Relaxed structures: K0.5Ag0.5Ta0.5Nb0.5O3/Sr0.5Pb0.5TiO3 on K0.5Ag0.5Ta0.5Nb0.5O3(001)

Each layer is strained to the substrate's lattice, and an alloy is one ordered cell. In a superlattice, the layers' middles were held while the interfaces relaxed.

A superlattice of the two layers (Ag6K5Nb5O72Pb6Sr7Ta6Ti13), relaxed in r2SCAN:
120
Lattice="5.601 0 0 0 5.601 0 0.0002 0 47.1943" pbc="T T T"
O 4.235 4.187 0.001
Ti 2.685 2.797 0.081
Ta 5.549 5.597 0.069
O 0.034 0.014 2.013
O 2.768 2.792 1.995
Ag 5.568 2.8 1.965
K 2.806 5.6 1.994
Nb 0.068 0 4.016
O 1.383 1.411 4.011
O 4.184 1.386 3.983
Ta 2.865 2.799 3.968
O 1.391 4.199 3.998
O 4.192 4.208 3.972
K 2.817 0 5.979
Ag 0.021 2.8 5.976
O 2.8 2.807 5.973
O 5.599 5.592 5.984
Ta 0 0 7.965
O 1.4 1.4 7.963
O 4.2 1.398 7.958
Nb 2.801 2.8 7.965
O 1.401 4.203 7.972
O 4.201 4.201 7.968
K 2.801 0 9.957
O 5.599 0.008 9.955
Ag 0 2.8 9.957
O 2.804 2.795 9.959
Nb 0 0 11.948
Ta 2.801 2.8 11.948
O 1.402 4.202 11.941
O 4.2 4.201 11.945
O 1.401 1.4 11.95
O 4.199 1.399 11.955
K 2.801 0 13.939
Ag 0 2.801 13.939
O 2.797 2.806 13.937
O 0.003 5.593 13.941
O 1.386 1.42 15.872
O 4.197 1.413 15.923
Nb 2.793 2.731 15.924
O 1.414 4.226 15.937
Ta 0.004 5.537 15.935
O 4.198 4.209 15.977
O 0.047 0.104 17.915
O 2.709 2.742 17.926
Ag 0.003 2.755 17.912
K 2.804 5.578 17.893
O 4.371 4.023 19.753
Ta 2.785 2.797 19.911
Nb 5.576 5.58 19.926
O 4.042 1.215 19.957
O 1.595 4.361 19.96
O 1.307 1.493 20.058
O 2.912 2.889 21.866
O 5.487 5.474 21.855
Sr 2.816 0.005 21.998
Ag 0.05 2.812 22.044
O 1.336 1.404 23.711
Ti 2.956 2.809 23.836
O 1.406 4.265 23.845
Ti 0.107 0.003 23.858
O 4.095 1.351 23.86
O 4.142 4.216 23.954
Pb 0.215 2.796 25.742
Sr 2.886 0.005 25.8
O 0.051 0.066 25.782
O 2.634 2.736 25.782
Ti 0.095 0.005 27.748
O 4.129 1.373 27.705
Ti 2.952 2.796 27.733
O 4.127 4.223 27.652
O 1.363 1.381 27.83
O 1.359 4.218 27.77
Pb 0.17 2.805 29.681
O 2.823 2.822 29.68
Sr 2.858 5.598 29.688
O 5.476 5.579 29.687
O 1.416 1.385 31.531
O 1.417 4.217 31.537
Ti 0 0 31.631
Ti 2.801 2.8 31.631
O 4.185 1.384 31.725
O 4.186 4.216 31.731
O 0.138 0.004 33.577
Sr 2.793 0.001 33.577
O 2.67 2.796 33.577
Pb 5.58 2.801 33.577
O 4.185 1.384 35.428
O 4.186 4.216 35.422
Ti 0 0 35.522
Ti 2.801 2.8 35.522
O 1.416 1.385 35.622
O 1.417 4.217 35.616
Pb 0.022 2.8 37.467
O 2.931 2.805 37.467
Sr 2.808 5.6 37.467
O 5.463 5.597 37.467
O 1.471 1.379 39.332
O 1.466 4.219 39.339
Ti 2.685 2.799 39.409
Ti 5.504 5.6 39.415
O 4.236 1.384 39.481
O 4.23 4.225 39.489
O 0.11 0.01 41.358
O 2.853 2.793 41.358
Pb 5.349 2.795 41.36
Sr 2.708 5.6 41.355
O 1.48 1.367 43.342
O 4.248 1.385 43.275
Ti 2.638 2.799 43.33
O 1.474 4.229 43.331
O 4.241 4.224 43.264
Ti 5.516 5.598 43.277
Pb 5.368 2.794 45.24
Sr 2.734 5.597 45.242
O 5.601 5.594 45.25
O 2.926 2.811 45.253
O 1.452 1.388 47.139
O 1.461 4.22 47.148
O 4.221 1.397 47.174
